Relaxed structures: R-3m KNdS2(0001) on P63/mmc MoTe2(0001)

6 cells of KNdS2(0001) on 8 of MoTe2(0001), with [1-100] along [11-20]; the film is strained by −1.9% and −1.9% in the plane and +1.7% along its normal. The learned potential PET-MAD placed the film on the substrate, for up to three pairs of terminations. DFT then relaxed up to 6 Å on each side of the interface, with the rest of the substrate held and the rest of the film rigid, and the same atoms of each slab alone.

The interface (18 K, 32 Mo, 18 Nd, 36 S and 64 Te atoms), relaxed in r2SCAN+rVV10:
168
Lattice="7.0916 0 0 0 12.2831 0 0 0 64" pbc="T T F"
Te 1.768 1.024 7.152
Te 5.314 1.024 7.152
Te 3.541 4.094 7.152
Te 7.087 4.094 7.152
Te 1.768 7.165 7.152
Te 5.314 7.165 7.152
Te 3.541 10.236 7.152
Te 7.087 10.236 7.152
Mo 3.539 2.048 8.942
Mo 7.085 2.048 8.942
Mo 1.766 5.119 8.942
Mo 5.312 5.119 8.942
Mo 3.539 8.19 8.942
Mo 7.085 8.19 8.942
Mo 1.766 11.26 8.942
Mo 5.312 11.26 8.942
Te 1.767 1.024 10.736
Te 5.313 1.024 10.736
Te 3.54 4.094 10.736
Te 7.086 4.094 10.736
Te 1.767 7.165 10.736
Te 5.313 7.165 10.736
Te 3.54 10.236 10.736
Te 7.086 10.236 10.736
Te 0 2.047 14.214
Te 3.546 2.047 14.214
Te 1.773 5.118 14.214
Te 5.319 5.118 14.214
Te 0 8.189 14.214
Te 3.546 8.189 14.214
Te 1.773 11.259 14.214
Te 5.319 11.259 14.214
Mo 1.773 1.024 16.009
Mo 5.319 1.024 16.009
Mo 0 4.094 16.009
Mo 3.546 4.094 16.009
Mo 1.773 7.165 16.009
Mo 5.319 7.165 16.009
Mo 0 10.236 16.009
Mo 3.546 10.236 16.009
Te 0 2.047 17.804
Te 3.546 2.047 17.804
Te 1.773 5.118 17.804
Te 5.319 5.118 17.804
Te 0 8.189 17.804
Te 3.546 8.189 17.804
Te 1.773 11.259 17.804
Te 5.319 11.259 17.804
Te 1.773 1.024 21.333
Te 5.319 1.024 21.333
Te 0 4.094 21.333
Te 3.546 4.094 21.333
Te 1.773 7.165 21.333
Te 5.319 7.165 21.333
Te 0 10.236 21.333
Te 3.546 10.236 21.333
Mo 0 2.047 23.129
Mo 3.546 2.047 23.129
Mo 1.773 5.118 23.129
Mo 5.319 5.118 23.129
Mo 0 8.189 23.129
Mo 3.546 8.189 23.129
Mo 1.773 11.259 23.129
Mo 5.319 11.259 23.129
Te 1.773 1.024 24.924
Te 5.319 1.024 24.924
Te 0 4.094 24.924
Te 3.546 4.094 24.924
Te 1.773 7.165 24.924
Te 5.319 7.165 24.924
Te 0 10.236 24.924
Te 3.546 10.236 24.924
Te 0.001 2.039 28.396
Te 3.565 2.039 28.386
Te 1.794 5.117 28.409
Te 5.331 5.127 28.387
Te 0.009 8.183 28.42
Te 3.566 8.185 28.411
Te 1.79 11.248 28.42
Te 5.332 11.242 28.4
Mo 1.793 1.04 30.185
Mo 5.317 0.999 30.195
Mo 3.588 4.078 30.188
Mo 7.083 4.095 30.182
Mo 5.325 7.15 30.215
Mo 1.796 7.173 30.203
Mo 3.58 10.223 30.212
Mo 7.09 10.234 30.21
Te 1.796 5.091 31.941
Te 3.564 2.044 31.991
Te 7.087 2.047 31.955
Te 5.335 5.106 32.007
Te 0.014 8.179 31.997
Te 3.561 8.181 32.015
Te 1.793 11.277 31.962
Te 5.333 11.257 32.018
K 1.375 1.848 35.19
K 1.251 6.005 35.232
K 1.264 10.009 35.209
S 6.073 1.859 37.05
S 2.483 3.921 37.034
S 2.487 12.079 37.037
S 6.045 5.965 37.093
S 2.476 8.004 37.066
S 6.051 10.039 37.085
Nd 3.707 1.86 38.565
Nd 0.118 3.904 38.63
Nd 3.693 5.954 38.597
Nd 3.697 10.049 38.596
Nd 0.12 12.097 38.629
Nd 0.113 8.003 38.664
S 1.343 1.86 40.188
S 4.844 3.898 40.185
S 1.329 5.947 40.21
S 4.837 8.002 40.206
S 1.332 10.057 40.209
S 4.846 12.105 40.184
K 6.043 1.86 42.315
K 2.497 3.908 42.315
K 6.043 5.955 42.315
K 2.497 8.002 42.315
K 6.043 10.049 42.315
K 2.497 12.096 42.315
S 3.679 1.861 44.442
S 0.133 3.909 44.442
S 3.679 5.956 44.442
S 0.133 8.003 44.442
S 3.679 10.05 44.442
S 0.133 12.097 44.442
Nd 1.315 1.86 46.023
Nd 4.861 3.907 46.023
Nd 1.315 5.954 46.023
Nd 4.861 8.001 46.023
Nd 1.315 10.049 46.023
Nd 4.861 12.096 46.023
S 6.043 1.86 47.603
S 2.498 3.908 47.603
S 6.043 5.955 47.603
S 2.498 8.002 47.603
S 6.043 10.049 47.603
S 2.498 12.096 47.603
K 3.679 1.86 49.728
K 0.134 3.908 49.728
K 3.679 5.955 49.728
K 0.134 8.002 49.728
K 3.679 10.049 49.728
K 0.134 12.096 49.728
S 1.292 1.863 51.816
S 4.884 3.909 51.817
S 1.292 5.957 51.816
S 4.884 8.003 51.817
S 1.292 10.051 51.816
S 4.884 12.097 51.817
Nd 2.512 3.906 53.413
Nd 2.512 8.001 53.413
Nd 2.512 12.095 53.413
Nd 6.028 1.858 53.479
Nd 6.028 5.952 53.479
Nd 6.028 10.046 53.479
S 3.667 1.861 55.043
S 3.667 5.956 55.043
S 3.667 10.05 55.043
S 0.153 3.907 55.095
S 0.153 8.001 55.095
S 0.153 12.095 55.095
K 1.342 1.857 56.899
K 1.342 5.951 56.899
K 1.342 10.045 56.899

The strained slab of R-3m KNdS2(0001) alone (18 K, 18 Nd and 36 S atoms), relaxed in r2SCAN+rVV10:
72
Lattice="7.0916 0 0 0 12.2831 0 0 0 35.84" pbc="T T F"
K 1.287 1.857 7.137
K 1.287 5.952 7.137
K 1.287 10.046 7.137
S 2.486 3.905 8.914
S 2.486 7.999 8.914
S 2.486 12.093 8.914
S 6.062 1.858 8.964
S 6.062 5.952 8.964
S 6.062 10.046 8.964
Nd 3.707 1.857 10.48
Nd 0.121 3.905 10.542
Nd 3.707 5.952 10.48
Nd 0.12 7.999 10.542
Nd 3.707 10.046 10.48
Nd 0.12 12.093 10.542
S 1.346 1.858 12.088
S 4.844 3.905 12.078
S 1.346 5.952 12.088
S 4.844 7.999 12.079
S 1.346 10.046 12.088
S 4.844 12.094 12.078
K 6.05 1.857 14.213
K 2.504 3.904 14.213
K 6.05 5.951 14.213
K 2.504 7.998 14.213
K 6.05 10.046 14.213
K 2.504 12.093 14.213
S 3.685 1.858 16.339
S 0.139 3.905 16.339
S 3.685 5.952 16.339
S 0.139 7.999 16.339
S 3.685 10.047 16.339
S 0.139 12.094 16.339
Nd 1.322 1.856 17.921
Nd 4.867 3.904 17.921
Nd 1.322 5.951 17.921
Nd 4.867 7.998 17.921
Nd 1.322 10.045 17.921
Nd 4.867 12.092 17.921
S 6.05 1.857 19.501
S 2.504 3.904 19.501
S 6.05 5.951 19.501
S 2.504 7.998 19.501
S 6.05 10.046 19.501
S 2.504 12.093 19.501
K 3.686 1.857 21.626
K 0.14 3.904 21.626
K 3.686 5.951 21.626
K 0.14 7.998 21.626
K 3.686 10.046 21.626
K 0.14 12.093 21.626
S 1.298 1.859 23.714
S 4.89 3.905 23.714
S 1.298 5.954 23.714
S 4.89 7.999 23.714
S 1.298 10.048 23.714
S 4.89 12.094 23.714
Nd 2.518 3.903 25.311
Nd 2.518 7.997 25.311
Nd 2.518 12.092 25.311
Nd 6.034 1.854 25.377
Nd 6.034 5.949 25.377
Nd 6.034 10.043 25.377
S 3.673 1.858 26.94
S 3.673 5.952 26.94
S 3.673 10.047 26.94
S 0.16 3.903 26.993
S 0.16 7.998 26.993
S 0.16 12.092 26.993
K 1.349 1.853 28.797
K 1.349 5.947 28.797
K 1.349 10.042 28.797
